Relaxed structures: Al0.1875Ga0.8125N/In0.0625Al0.375Ga0.5625N on Al0.1875Ga0.8125N(10−10)

Each layer is strained to the substrate's lattice, and an alloy is one quasirandom cell.

Bulk In0.0625Al0.375Ga0.5625N, strained in its (10-10) plane (In0.0625Al0.375Ga0.5625N), relaxed in r2SCAN+rVV10:
{"group": "Cm", "cell": {"a": 11.003, "b": 6.334, "c": 10.284, "beta": 90.0}, "sites": [["Al", "2a", 0.165, 0.5, 0.1269], ["Al", "2a", 0.1664, 0, 0.1217], ["Al", "2a", 0.3319, 0, 0.3731], ["Al", "2a", 0.3321, 0.5, 0.3725], ["Al", "4b", 0.0832, 0.2519, 0.8749], ["Ga", "2a", 0.1651, 0.5, 0.623], ["Ga", "2a", 0.1666, 0, 0.6261], ["Ga", "2a", 0.3344, 0, 0.8743], ["Ga", "4b", 0.0843, 0.2487, 0.3727], ["Ga", "4b", 0.4169, 0.2477, 0.6199], ["Ga", "4b", 0.418, 0.2475, 0.1294], ["In", "2a", 0.3336, 0.5, 0.8766], ["N", "2a", 0.1538, 0.5, 0.812], ["N", "2a", 0.1631, 0, 0.8181], ["N", "2a", 0.1688, 0.5, 0.3107], ["N", "2a", 0.1703, 0, 0.3066], ["N", "2a", 0.33, 0.5, 0.0817], ["N", "2a", 0.3304, 0, 0.0649], ["N", "2a", 0.3311, 0, 0.557], ["N", "2a", 0.3322, 0.5, 0.5587], ["N", "4b", 0.0841, 0.2484, 0.5611], ["N", "4b", 0.0866, 0.2508, 0.0621], ["N", "4b", 0.4136, 0.2488, 0.3192], ["N", "4b", 0.4258, 0.2352, 0.8087]]}

A superlattice of the two layers (18 Al, 44 Ga, 2 In and 64 N atoms), relaxed in r2SCAN:
128
Lattice="10.284 0 0 0 6.334 0 0 0 21.9675" pbc="T T T"
N 0.694 1.59 0.944
Ga 3.828 1.59 0.913
N 5.769 1.586 0.926
Ga 9.006 1.609 0.946
N 0.694 4.744 0.944
Ga 3.828 4.744 0.913
N 5.769 4.748 0.926
Ga 9.006 4.725 0.946
Al 1.269 0 1.82
N 3.157 0 1.813
Ga 6.423 0 1.823
N 8.373 0 1.829
Al 1.284 3.167 1.833
Ga 6.41 3.167 1.845
N 3.177 3.167 1.871
N 8.356 3.167 1.882
N 0.671 0 3.616
Ga 3.841 0 3.643
N 0.667 3.167 3.621
N 5.79 0 3.654
Ga 9.001 0 3.665
Al 3.834 3.167 3.651
N 5.728 3.167 3.663
Ga 9.006 3.167 3.688
Ga 1.29 1.584 4.572
N 3.239 1.616 4.551
Ga 6.41 1.589 4.575
N 8.367 1.581 4.591
Ga 1.29 4.75 4.572
N 3.239 4.718 4.551
Ga 6.41 4.745 4.575
N 8.367 4.753 4.591
N 0.697 1.581 6.443
Ga 3.831 1.583 6.408
N 5.779 1.584 6.406
Ga 9.017 1.581 6.416
N 5.779 4.75 6.406
N 0.697 4.753 6.443
Ga 3.831 4.751 6.408
Ga 9.017 4.753 6.416
Al 1.291 0 7.317
Ga 6.412 0 7.32
N 8.36 0 7.317
Al 1.278 3.167 7.318
N 3.166 3.167 7.323
Ga 6.424 3.167 7.317
N 8.372 3.167 7.326
N 3.186 0 7.358
N 0.67 0 9.1
Al 3.835 0 9.139
N 5.732 0 9.139
Ga 9.008 0 9.136
N 0.671 3.167 9.11
N 5.794 3.167 9.148
Ga 3.842 3.167 9.15
Ga 9 3.167 9.162
N 3.232 1.544 10.046
N 3.232 4.79 10.046
Ga 1.281 1.58 10.062
Ga 6.422 1.572 10.054
N 8.383 1.566 10.08
Ga 1.281 4.755 10.062
Ga 6.422 4.762 10.054
N 8.383 4.768 10.08
N 0.638 1.585 11.928
Ga 3.832 1.569 11.899
N 5.777 1.569 11.881
Al 9.007 1.571 11.851
N 0.638 4.749 11.928
Ga 3.832 4.765 11.899
N 5.777 4.765 11.881
Al 9.007 4.763 11.851
N 8.35 3.167 12.587
Al 1.257 0 12.802
Ga 6.438 0 12.8
N 8.411 0 12.754
Al 1.309 3.167 12.776
N 3.201 3.167 12.822
Ga 6.405 3.167 12.765
N 3.157 0 12.853
N 0.669 0 14.602
Al 3.838 0 14.622
N 5.729 0 14.608
Ga 8.994 0 14.636
N 0.835 3.167 14.589
Al 3.834 3.167 14.616
N 5.752 3.167 14.609
In 9.007 3.167 14.585
N 3.282 1.578 15.512
Ga 6.379 1.571 15.546
N 3.282 4.756 15.512
Ga 6.379 4.763 15.546
N 8.321 1.498 15.631
Ga 1.329 1.57 15.559
Ga 1.329 4.764 15.559
N 8.321 4.836 15.631
N 0.638 1.579 17.413
Ga 3.832 1.59 17.387
N 5.771 1.593 17.384
Al 8.999 1.573 17.367
Ga 3.832 4.743 17.387
N 5.771 4.741 17.384
N 0.638 4.755 17.413
Al 8.999 4.761 17.367
N 8.355 0 18.149
N 8.413 3.167 18.243
Al 1.301 0 18.275
N 3.193 0 18.318
Ga 6.409 0 18.277
Al 1.251 3.167 18.287
N 3.151 3.167 18.328
Ga 6.439 3.167 18.291
N 0.833 0 20.091
Al 3.833 0 20.112
N 5.746 0 20.117
In 9.008 0 20.14
N 0.669 3.167 20.092
Al 3.835 3.167 20.1
N 5.722 3.167 20.096
Ga 8.995 3.167 20.123
N 3.287 1.595 21
N 3.287 4.739 21
Ga 1.337 1.6 21.052
Ga 6.363 1.603 21.05
N 8.299 1.692 21.127
N 8.299 4.642 21.127
Ga 1.337 4.734 21.052
Ga 6.363 4.731 21.05
